Relaxed surfaces of SiCH3 (P-3)

Miller indices refer to the conventional cell with roughly a = 3.9 Å, c = 7.7 Å. A slab's termination, or an adsorbate's site, needn't be the most stable one. Unless it was free, the lattice is the bulk crystal's, which may come from another functional.

A (0001) slab (4 C, 12 H and 4 Si atoms), relaxed in r2SCAN+rVV10:
20
Lattice="3.8541 0 0 -1.927 3.3377 0 0 0 26.8603" pbc="T T F"
H 2.527 0.291 6.861
H 0.915 1.004 6.861
H 2.339 2.043 6.861
C 1.927 1.113 7.255
Si 1.927 1.113 9.16
Si 0 2.225 9.944
C 0 2.225 11.849
H -0.413 1.295 12.244
H 1.012 2.332 12.244
H -0.599 3.048 12.244
H 2.526 0.289 14.617
H 0.915 1.006 14.617
H 2.341 2.043 14.617
C 1.927 1.113 15.011
Si 1.927 1.113 16.916
Si 0 2.225 17.701
C 0 2.225 19.606
H -0.412 1.295 19.999
H 1.012 2.334 19.999
H -0.6 3.047 19.999
